Relaxed surfaces of ZnGeO3 (C2/c)

Miller indices refer to the conventional cell with roughly a = 5.0 Å, b = 8.7 Å, c = 9.8 Å, beta = 102.6°. A slab's termination, or an adsorbate's site, needn't be the most stable one. Unless it was free, the lattice is the bulk crystal's, which may come from another functional.

A (001) slab with H added as an adsorbate (4 Ge, 1 H, 12 O and 4 Zn atoms, net moment 0.1 μB), relaxed in r2SCAN with the first 10 atoms held:
21
Lattice="4.9833 0 0 2.4917 4.3705 0 0 0 22.0663" pbc="T T F"
Zn 3.428 0.979 6.054
O 1.563 0.939 6.326
O 4.342 2.612 6.339
O 6.798 3.703 6.324
Ge 5.906 2.391 7.355
Ge 3.377 3.876 7.359
O 5.207 0.959 8.367
O 2.493 2.552 8.375
O 4.968 3.71 8.497
Zn 3.432 1.039 9.119
Zn 4.807 3.305 10.476
O 3.218 0.672 11.069
O 5.748 1.774 11.231
O 3.019 3.457 11.195
Ge 4.763 0.494 12.189
Ge 2.341 2.048 12.188
O 3.871 1.77 13.212
O 6.61 3.424 13.215
O 1.414 0.62 13.382
Zn 4.856 3.255 14.126
H 1.176 1.051 14.228

A (001) slab with H added as an adsorbate (4 Ge, 1 H, 12 O and 4 Zn atoms, net moment 1 μB), relaxed in r2SCAN with the first 10 atoms held:
21
Lattice="4.9833 0 0 2.4917 4.3705 0 0 0 22.0663" pbc="T T F"
Zn 3.428 0.979 6.054
O 1.563 0.939 6.326
O 4.342 2.612 6.339
O 6.798 3.703 6.324
Ge 5.906 2.391 7.355
Ge 3.377 3.876 7.359
O 5.207 0.959 8.367
O 2.493 2.552 8.375
O 4.968 3.71 8.497
Zn 3.432 1.039 9.119
Zn 4.706 3.361 10.465
O 3.174 0.689 11.062
O 5.652 1.831 11.172
O 2.914 3.439 11.175
Ge 4.762 0.52 12.192
Ge 2.234 2.008 12.191
O 1.352 0.679 13.213
O 3.81 1.808 13.194
O 6.557 3.458 13.211
Zn 4.715 3.422 13.704
H 4.667 3.435 15.379

A (001) slab with H added as an adsorbate (4 Ge, 1 H, 12 O and 4 Zn atoms), relaxed in r2SCAN with the first 10 atoms held:
21
Lattice="4.9833 0 0 2.4917 4.3705 0 0 0 22.0663" pbc="T T F"
Zn 3.428 0.979 6.054
O 1.563 0.939 6.326
O 4.342 2.612 6.339
O 6.798 3.703 6.324
Ge 5.906 2.391 7.355
Ge 3.377 3.876 7.359
O 5.207 0.959 8.367
O 2.493 2.552 8.375
O 4.968 3.71 8.497
Zn 3.432 1.039 9.119
H 0.812 1.381 10.146
Zn 4.61 3.429 10.49
O 5.603 1.795 11.017
O 3.133 0.669 11.066
O 2.838 3.4 11.183
Ge 4.694 0.402 12.303
Ge 2.27 1.95 12.277
O 1.328 0.622 13.168
O 3.844 1.773 13.21
O 6.478 3.35 13.234
Zn 4.673 3.394 14.034

A (001) slab (4 Ge, 12 O and 4 Zn atoms), relaxed in r2SCAN with the first 10 atoms held:
20
Lattice="4.9833 0 0 2.4917 4.3705 0 0 0 22.0663" pbc="T T F"
Zn 3.428 0.979 6.054
O 1.563 0.939 6.326
O 4.342 2.612 6.339
O 6.798 3.703 6.324
Ge 5.906 2.391 7.355
Ge 3.377 3.876 7.359
O 5.207 0.959 8.367
O 2.493 2.552 8.375
O 4.968 3.71 8.497
Zn 3.432 1.039 9.119
Zn 4.72 3.344 10.448
O 3.187 0.671 11.069
O 5.66 1.831 11.193
O 2.946 3.424 11.199
Ge 4.776 0.506 12.21
Ge 2.247 1.992 12.21
O 1.356 0.68 13.244
O 3.811 1.771 13.228
O 6.591 3.443 13.241
Zn 4.726 3.403 13.509

A (001) slab (4 Ge, 12 O and 4 Zn atoms), relaxed in HSE06+D4 with the first 10 atoms held:
20
Lattice="4.9833 0 0 2.4917 4.3705 0 0 0 22.0663" pbc="T T F"
Zn 3.428 0.979 6.054
O 1.563 0.939 6.326
O 4.342 2.612 6.339
O 6.798 3.703 6.324
Ge 5.906 2.391 7.355
Ge 3.377 3.876 7.359
O 5.207 0.959 8.367
O 2.493 2.552 8.375
O 4.968 3.71 8.497
Zn 3.432 1.039 9.119
Zn 4.742 3.339 10.442
O 3.206 0.665 11.06
O 5.68 1.821 11.178
O 2.964 3.415 11.185
Ge 4.796 0.498 12.184
Ge 2.266 1.985 12.187
O 1.375 0.672 13.211
O 3.831 1.764 13.194
O 6.609 3.435 13.208
Zn 4.745 3.396 13.495

A (001) slab with H added as an adsorbate (4 Ge, 1 H, 12 O and 4 Zn atoms, net moment 1 μB), relaxed in HSE06+D4 with the first 10 atoms held:
21
Lattice="4.9833 0 0 2.4917 4.3705 0 0 0 22.0663" pbc="T T F"
Zn 3.428 0.979 6.054
O 1.563 0.939 6.326
O 4.342 2.612 6.339
O 6.798 3.703 6.324
Ge 5.906 2.391 7.355
Ge 3.377 3.876 7.359
O 5.207 0.959 8.367
O 2.493 2.552 8.375
O 4.968 3.71 8.497
Zn 3.432 1.039 9.119
Zn 4.811 3.323 10.486
O 3.217 0.689 11.047
O 5.756 1.778 11.196
O 3.009 3.473 11.156
Ge 4.763 0.508 12.156
Ge 2.34 2.067 12.153
O 3.873 1.792 13.145
O 6.605 3.441 13.152
O 1.411 0.646 13.318
H 1.175 1.068 14.16
Zn 4.872 3.255 14.192
